Relaxed crystal structures

AuInGa2O6 (I4/mcm), relaxed in r2SCAN:
{"group": "I4/mcm", "cell": {"a": 5.336, "c": 15.401}, "sites": [["Au", "4c", 0, 0, 0], ["In", "4a", 0, 0, 0.25], ["Ga", "8g", 0, 0.5, 0.1179], ["O", "8h", 0.1525, 0.6525, 0], ["O", "16l", 0.2213, 0.7213, 0.3351]]}

AuInGa2O6 (C2/m), relaxed in r2SCAN:
{"group": "C2/m", "cell": {"a": 5.827, "b": 3.214, "c": 12.58, "beta": 98.59}, "sites": [["In", "2a", 0, 0, 0], ["Au", "2c", 0, 0, 0.5], ["Ga", "4i", 0.417, 0, 0.244], ["O", "4i", 0.3583, 0, 0.0861], ["O", "4i", 0.0885, 0, 0.2441], ["O", "4i", 0.4936, 0, 0.4012]]}

AuInGa2O6 (Cmmm), relaxed in r2SCAN:
{"group": "Cmmm", "cell": {"a": 7.279, "b": 9.902, "c": 3.106}, "sites": [["Au", "2a", 0, 0, 0], ["In", "2b", 0.5, 0, 0], ["Ga", "4f", 0.25, 0.25, 0.5], ["O", "4j", 0, 0.3451, 0.5], ["O", "8p", 0.2015, 0.1312, 0]]}

AuInGa2O6 (P2/m), relaxed in r2SCAN:
{"group": "P2/m", "cell": {"a": 6.148, "b": 3.07, "c": 6.353, "beta": 110.35}, "sites": [["Au", "1b", 0, 0.5, 0], ["Ga", "1d", 0.5, 0, 0], ["In", "1c", 0, 0, 0.5], ["Ga", "1h", 0.5, 0.5, 0.5], ["O", "2n", 0.295, 0.5, -0.0452], ["O", "2n", 0.1326, 0.5, 0.3354], ["O", "2m", 0.5827, 0, 0.3389]]}

AuInGa2O6 (Cm), relaxed in r2SCAN:
{"group": "Cm", "cell": {"a": 12.967, "b": 3.243, "c": 6.024, "beta": 101.39}, "sites": [["Ga", "2a", 0.088, 0, 0.795], ["Ga", "2a", 0.9105, 0, 0.2035], ["Au", "2a", 0.3434, 0, 0.6802], ["In", "2a", 0.6526, 0, 0.3106], ["O", "2a", 0.1567, 0, 0.0895], ["O", "2a", 0.8376, 0, 0.9084], ["O", "2a", 0.4827, 0, 0.2494], ["O", "2a", 0.5159, 0, 0.7511], ["O", "2a", 0.8258, 0, 0.4212], ["O", "2a", 0.1666, 0, 0.566]]}

AuInGa2O6 (P-1), relaxed in r2SCAN:
{"group": "P-1", "cell": {"a": 6.257, "b": 6.965, "c": 11.601, "alpha": 88.35, "beta": 82.06, "gamma": 63.79}, "sites": [["Au", "2i", 0.0027, 0.1313, 0.2431], ["Au", "2i", 0.4905, 0.1347, 0.2443], ["In", "2i", 0.2518, 0.7474, 0.021], ["In", "2i", 0.2555, 0.4918, 0.495], ["Ga", "2i", 0.0113, 0.3666, 0.743], ["Ga", "2i", 0.2276, 0.301, 0.9918], ["Ga", "2i", 0.2494, 0.9999, 0.4997], ["Ga", "2i", 0.4978, 0.3707, 0.7448], ["O", "2i", 0.0285, 0.8996, 0.5882], ["O", "2i", 0.0565, 0.561, 0.0916], ["O", "2i", 0.0619, 0.1327, 0.0666], ["O", "2i", 0.08, 0.302, 0.5727], ["O", "2i", 0.1634, 0.818, 0.2147], ["O", "2i", 0.1682, 0.559, 0.707], ["O", "2i", 0.3257, 0.4458, 0.2892], ["O", "2i", 0.3388, 0.1773, 0.7855], ["O", "2i", 0.4109, 0.4435, 0.9085], ["O", "2i", 0.4198, 0.6966, 0.4256], ["O", "2i", 0.4714, 0.1064, 0.4135], ["O", "2i", 0.4976, 0.845, 0.9273]]}
